Crystal record: AgYS2O8 (C2/m)

AgYS2O8 was derived from AgInSe2O8 (C2/m; itself a constructed crystal) by replacing Se by S, then replacing In by Y.

r2SCAN: meta-GGA DFT (VASP), gave the structure
HSE06: hybrid DFT (VASP), at the r2SCAN geometry
PBEsol: plane-wave DFT (GPAW), relaxed for itself
MACE-MPA-0: machine-learned potential, relaxed for itself

Computing times, on virtual CPUs of a shared Intel Xeon server
Method | k-points | One run
r2SCAN (VASP) | 6×6×4 | not given
PBEsol (GPAW) | 6×6×4 | 3.5 min on 6 CPUs
revTPSS (VASP) | 6×6×4 | not given
mTASK (VASP) | 6×6×4 | not given
r2SCAN0 (VASP) | 3×3×2 | not given
HSE06 (VASP) | 3×3×2 | not given
HSE06+BSE (VASP) | 5×5×3 | not given
MACE-MPA-0 | n/a | under 1 s on 1 CPU
One run is the wall time to compute the 12-atom cell from scratch, at fixed geometry with those k-points, plus any analysis of its bands, orbitals and charges, which differs between methods. The time of a method with +BSE in its name includes its semilocal bands and screening, but not the run whose gap it borrows.

The formation energy's elemental references include the S8 molecule. Optical values are for the mean permittivity over polarisations, from direct transitions, broadened by 0.1 eV or more, and lack excitons, local fields and phonons. They have a k-mesh of their own (8×8×6), which can leave them a few per cent off. For HSE06 they come from the transitions of r2SCAN, all moved by the difference between the direct gaps, which can jump by a few tenths of an eV where that gap changes its k-point or its bands. The onset of absorption is not the band gap. In tests on known crystals, it was typically 23% too low in PBEsol and 8% too low in r2SCAN, but 9% too high with the hybrid HSE06. In tests on transparent crystals, the index at 589 nm was typically 11% too high in PBEsol and 6% too high in r2SCAN, and 3 or 4% off with the hybrid HSE06.

data_AgYS2O8
_symmetry_space_group_name_H-M 'C2/m'
_symmetry_Int_Tables_number 12
_cell_length_a 8.64
_cell_length_b 5.55
_cell_length_c 7.422
_cell_angle_alpha 90
_cell_angle_beta 94.85
_cell_angle_gamma 90
loop_
_atom_site_label
_atom_site_fract_x
_atom_site_fract_y
_atom_site_fract_z
O1 0.2368 0 0.4071
O2 0.2606 0 0.083
O3 0.4438 0.2167 0.2856
S1 0.343 0 0.2603
Ag1 0 0 0
Y1 0 0 0.5

Y has 6 O at 2.21 to 2.26 Å; Ag has 6 O at 2.28 to 2.72 Å; S has 4 O at 1.44 to 1.49 Å.

Property | r2SCAN | HSE06 | PBEsol | MACE-MPA-0
Band gap (eV) | 3.94 | 5.38 | 3.55 | n/a
Formation energy (eV/atom) | −1.958 | n/a | −1.823 | −1.933
Volume per atom (Å³) | 14.78 | n/a | 15.60 | 17.06
Onset of strong absorption (10 per μm), in eV | 6.35 | 7.75 | 5.79 | n/a
Reflectance at 589 nm (%) | 6.3 | 5.3 | 7.0 | n/a
Refractive index at 589 nm | 1.67 | 1.60 | 1.72 | n/a

In r2SCAN the gap is indirect; the valence edge is mainly Ag d and O p; the conduction edge is mainly Ag s and O s. Excitons were added by the Bethe-Salpeter equation (HSE06+BSE, in VASP), on r2SCAN bands moved rigidly to the gap of HSE06. In tests, such excitons' binding energies lay 10 to 90% above those of published calculations. The ions are held still. In a polar crystal their screening weakens the real binding, at times severalfold if it is well under 1 eV. The equation's k-mesh and limited bands can put its refractive index 5% off, or 10% near the absorption edge. HSE06's gap is often 1 to 3 eV too narrow in a wide-gap crystal, and about 1 eV in a thin film, which puts the excitons too low by as much, and an index up to 15% too high. In HSE06+BSE, the lowest direct exciton's binding energy is 2.46 eV and the mean refractive index at 589 nm is 1.69. The binding energy counts from the smallest direct gap, and that exciton is dark or weak.

At 0 K, MACE-MPA-0 finds a vibration that is very soft or unstable.